Relaxed structures: F-43m SiC(110) on P42/mnm TiO2(110)

3 cells of SiC(110) on 2 of TiO2(110), with [1-10] along [001]; the film is strained by −0.6% and −3.9% in the plane and +0.4% along its normal. The learned potential PET-MAD placed the film on the substrate, for up to three pairs of terminations. DFT then relaxed up to 6 Å on each side of the interface, with the rest of the substrate held and the rest of the film rigid, and the same atoms of each slab alone.

The interface (36 C, 48 O, 36 Si and 24 Ti atoms), relaxed in r2SCAN+rVV10:
144
Lattice="2.9574 0 0 0 12.9754 0 0 0 50.4" pbc="T T F"
O 0.01 6.484 6.783
O 0.01 12.972 6.783
Ti 1.497 0.003 7.845
Ti 1.497 6.491 7.845
O 1.484 2.026 7.911
O 1.485 4.46 7.916
O 1.484 8.514 7.911
O 1.485 10.948 7.916
Ti 0.004 3.245 8.238
Ti 0.004 9.732 8.238
O 0 0.003 9.321
O 0 6.491 9.321
O 0 3.242 10.035
O 0 9.73 10.035
Ti 0.012 -0.001 11.173
Ti 0.012 6.487 11.173
O 1.478 1.298 11.282
O 1.478 5.187 11.282
O 1.478 7.786 11.282
O 1.478 11.675 11.282
Ti 1.478 3.243 11.394
Ti 1.478 9.731 11.394
O 0 3.244 12.57
O 0 9.732 12.57
O 0 0 13.274
O 0 6.488 13.274
Ti 1.479 0 14.543
O 1.479 1.974 14.543
Ti 0 3.244 14.543
O 1.479 4.514 14.543
Ti 1.479 6.488 14.543
O 1.479 8.462 14.543
Ti 0 9.732 14.543
O 1.479 11.001 14.543
O 0 0 15.813
O 0 6.488 15.813
O 0 3.244 16.517
O 0 9.732 16.517
Ti 0 0 17.787
O 1.479 1.27 17.787
Ti 1.479 3.244 17.787
O 1.479 5.218 17.787
Ti 0 6.488 17.787
O 1.479 7.758 17.787
Ti 1.479 9.732 17.787
O 1.479 11.705 17.787
O 0 3.244 19.057
O 0 9.732 19.057
O 0 0 19.761
O 0 6.488 19.761
Ti 0.002 9.746 20.903
O 1.465 1.976 21.048
Ti 2.956 3.25 20.984
O 1.47 4.503 21.009
Ti 1.497 6.473 21.02
O 1.502 8.455 21.045
O 1.501 11.026 21.033
Ti 1.585 0.036 21.063
O 0.004 6.35 22.356
O 2.92 0.121 22.452
O 0.096 9.781 22.883
O 2.903 3.314 23.035
O 1.491 7.821 23.979
Ti 1.532 9.757 23.952
O 1.43 11.671 24.141
Ti 1.417 3.55 24.251
Ti 2.939 6.735 24.274
Ti 2.894 12.826 24.42
O 1.425 5.428 24.949
O 1.387 1.137 25.116
O 0.716 9.608 25.527
O 2.879 3.389 25.559
C 2.866 7.074 26.574
Si 1.387 6.077 26.679
C 2.689 11.708 26.658
Si 1.365 1.599 26.772
C 2.848 2.671 26.796
Si 1.19 10.635 26.754
C 1.357 4.931 28.146
Si 2.821 8.253 28.055
C 1.335 9.369 28.153
C 1.299 0.659 28.319
Si 2.834 3.855 28.258
Si 2.769 12.554 28.267
Si 1.337 6.077 29.697
C 2.813 7.178 29.668
Si 1.323 1.744 29.814
C 2.805 2.836 29.8
Si 1.332 10.356 29.752
C 2.808 11.46 29.777
C 1.331 0.659 31.316
Si 2.808 3.918 31.311
C 1.33 5.019 31.27
Si 2.811 8.204 31.267
C 1.331 9.303 31.293
Si 2.809 12.53 31.304
Si 1.331 1.73 32.839
C 2.81 2.833 32.839
Si 1.331 6.055 32.839
C 2.81 7.158 32.839
Si 1.331 10.38 32.839
C 2.81 11.483 32.839
C 1.331 0.67 34.383
Si 2.81 3.893 34.383
C 1.331 4.995 34.383
Si 2.81 8.218 34.383
C 1.331 9.32 34.383
Si 2.81 12.543 34.383
Si 1.331 1.73 35.927
C 2.81 2.833 35.927
Si 1.331 6.055 35.927
C 2.81 7.158 35.927
Si 1.331 10.38 35.927
C 2.81 11.483 35.927
C 1.331 0.67 37.471
Si 2.81 3.893 37.471
C 1.331 4.995 37.471
Si 2.81 8.218 37.471
C 1.331 9.32 37.471
Si 2.81 12.543 37.471
Si 1.331 1.728 39.016
C 2.809 2.83 39.008
Si 1.331 6.053 39.016
C 2.809 7.155 39.008
Si 1.331 10.378 39.016
C 2.809 11.48 39.008
Si 2.808 3.895 40.535
Si 2.808 8.22 40.535
Si 2.808 12.545 40.535
C 1.329 0.675 40.563
C 1.329 5 40.563
C 1.329 9.325 40.563
Si 1.329 1.727 42.15
C 2.807 2.812 42.1
Si 1.329 6.052 42.15
C 2.807 7.137 42.1
Si 1.329 10.377 42.15
C 2.807 11.462 42.1
Si 2.807 4.114 43.394
Si 2.807 8.439 43.394
Si 2.807 12.764 43.394
C 1.329 0.66 43.657
C 1.329 4.986 43.657
C 1.329 9.311 43.657

The strained slab of F-43m SiC(110) alone (36 C and 36 Si atoms), relaxed in r2SCAN+rVV10:
72
Lattice="2.9574 0 0 0 12.9754 0 0 0 30.24" pbc="T T F"
C 2.829 2.839 6.605
C 2.83 7.164 6.605
C 2.83 11.489 6.605
Si 1.351 1.943 6.86
Si 1.351 6.268 6.861
Si 1.351 10.593 6.861
Si 2.829 3.898 8.115
Si 2.83 8.223 8.115
Si 2.83 12.549 8.115
C 1.351 0.657 8.165
C 1.351 4.982 8.165
C 1.351 9.308 8.165
Si 1.351 1.747 9.729
C 2.83 2.85 9.709
Si 1.351 6.072 9.73
C 2.83 7.175 9.71
Si 1.351 10.398 9.73
C 2.83 11.501 9.709
C 1.351 0.677 11.26
Si 2.83 3.899 11.254
C 1.351 5.002 11.261
Si 2.83 8.225 11.255
C 1.351 9.327 11.26
Si 2.83 12.55 11.255
Si 1.351 1.74 12.803
C 2.83 2.843 12.803
Si 1.351 6.065 12.803
C 2.83 7.168 12.803
Si 1.351 10.39 12.803
C 2.83 11.493 12.803
C 1.352 0.68 14.347
Si 2.83 3.903 14.347
C 1.352 5.006 14.347
Si 2.83 8.228 14.347
C 1.352 9.331 14.347
Si 2.83 12.553 14.347
Si 1.351 1.74 15.891
C 2.83 2.843 15.891
Si 1.351 6.065 15.891
C 2.83 7.168 15.891
Si 1.351 10.39 15.891
C 2.83 11.493 15.891
C 1.352 0.68 17.435
Si 2.83 3.903 17.435
C 1.352 5.006 17.435
Si 2.83 8.228 17.435
C 1.352 9.331 17.435
Si 2.83 12.553 17.435
Si 1.351 1.738 18.98
C 2.83 2.84 18.973
Si 1.351 6.063 18.98
C 2.83 7.165 18.973
Si 1.351 10.388 18.98
C 2.83 11.49 18.973
C 1.35 0.685 20.528
Si 2.829 3.905 20.499
C 1.35 5.01 20.528
Si 2.829 8.231 20.499
C 1.35 9.335 20.528
Si 2.829 12.556 20.499
Si 1.349 1.737 22.114
C 2.827 2.822 22.064
Si 1.349 6.063 22.114
C 2.827 7.147 22.064
Si 1.349 10.388 22.114
C 2.827 11.472 22.064
Si 2.827 4.124 23.359
Si 2.827 8.449 23.359
Si 2.827 12.774 23.359
C 1.349 0.671 23.621
C 1.349 4.996 23.621
C 1.349 9.321 23.621
